Relaxed crystal structures

Ag3AuGa4Te8 (P-4), relaxed in r2SCAN+rVV10:
{"group": "P-4", "cell": {"a": 6.297, "c": 12.098}, "sites": [["Au", "1a", 0, 0, 0], ["Ag", "1d", 0.5, 0.5, 0.5], ["Ag", "2g", 0, 0.5, 0.2504], ["Ga", "1b", 0, 0, 0.5], ["Ga", "1c", 0.5, 0.5, 0], ["Ga", "2g", 0, 0.5, 0.7514], ["Te", "4h", 0.2642, 0.2485, 0.1237], ["Te", "4h", 0.7683, 0.7493, 0.6254]]}

AgAuGa2Te4 (Pc), relaxed in r2SCAN+rVV10:
{"group": "Pn", "cell": {"a": 7.229, "b": 7.514, "c": 8.784, "beta": 89.94}, "sites": [["Ga", "2a", 0, 0.8244, 0.126], ["Ga", "2a", 0.4997, 0.6748, 0.8698], ["Ag", "2a", 0.0104, 0.8442, 0.6256], ["Au", "2a", 0.5134, 0.653, 0.3683], ["Te", "2a", 0.3658, 0.8169, 0.1191], ["Te", "2a", 0.8655, 0.6785, 0.8796], ["Te", "2a", 0.3903, 0.8403, 0.6222], ["Te", "2a", 0.8854, 0.6584, 0.3714]]}

Ag3AuGa4Te8 (P1), relaxed in r2SCAN+rVV10:
{"group": "P1", "cell": {"a": 7.237, "b": 7.516, "c": 8.823, "alpha": 90.01, "beta": 89.99, "gamma": 89.89}, "sites": [["Ga", "1a", 0, 0.8244, 0.126], ["Ga", "1a", 0.5005, 0.1768, 0.6206], ["Ga", "1a", 0.5003, 0.6778, 0.8677], ["Ga", "1a", 0.9999, 0.3263, 0.3686], ["Ag", "1a", 0.0101, 0.8452, 0.624], ["Ag", "1a", 0.5063, 0.1588, 0.1189], ["Ag", "1a", 0.0073, 0.3437, 0.8717], ["Au", "1a", 0.5124, 0.6551, 0.3671], ["Te", "1a", 0.3657, 0.8179, 0.1172], ["Te", "1a", 0.8647, 0.1843, 0.6145], ["Te", "1a", 0.8647, 0.684, 0.8792], ["Te", "1a", 0.3655, 0.3227, 0.375], ["Te", "1a", 0.3899, 0.8419, 0.6201], ["Te", "1a", 0.8873, 0.1576, 0.1258], ["Te", "1a", 0.8849, 0.6592, 0.3703], ["Te", "1a", 0.3876, 0.3447, 0.8644]]}

Ag3AuGa4Te8 (Pc), relaxed in r2SCAN+rVV10:
{"group": "Pc", "cell": {"a": 8.876, "b": 7.504, "c": 14.401, "beta": 89.98}, "sites": [["Ga", "2a", 0.125, 0.6483, 0], ["Ga", "2a", 0.375, 0.1493, -0.0002], ["Au", "2a", 0.6289, 0.6607, 0.001], ["Ag", "2a", 0.8743, 0.1563, 0.0003], ["Ga", "2a", 0.6237, -0.0096, 0.2493], ["Ga", "2a", 0.8684, 0.4902, 0.2497], ["Ag", "2a", 0.1215, -0.0152, 0.2519], ["Ag", "2a", 0.3719, 0.4848, 0.2531], ["Te", "2a", 0.1126, 0.6408, 0.1836], ["Te", "2a", 0.381, 0.1417, 0.183], ["Te", "2a", 0.6274, 0.6591, 0.19], ["Te", "2a", 0.8647, 0.1593, 0.1919], ["Te", "2a", 0.6177, 0.0024, 0.4318], ["Te", "2a", 0.8792, 0.5007, 0.4325], ["Te", "2a", 0.1323, 0.0177, 0.4425], ["Te", "2a", 0.3717, 0.5146, 0.4437]]}

Ag3AuGa4Te8 (P2221), relaxed in r2SCAN+rVV10:
{"group": "P222_1", "cell": {"a": 12.095, "b": 12.599, "c": 6.296}, "sites": [["Au", "2a", 0.8735, 0, 0], ["Ag", "2b", 0.8763, 0.5, 0], ["Ag", "4e", 0.3752, 0.251, 0.4994], ["Ga", "2a", 0.3747, 0, 0], ["Ga", "2b", 0.3738, 0.5, 0], ["Ga", "4e", 0.8756, 0.2469, 0.4998], ["Te", "2c", 0, 0.128, 0.25], ["Te", "2c", 0, 0.6364, 0.25], ["Te", "2d", 0.5, 0.1164, 0.25], ["Te", "2d", 0.5, 0.6153, 0.25], ["Te", "4e", 0.7502, 0.1238, 0.7364], ["Te", "4e", 0.7515, 0.6258, 0.7311]]}
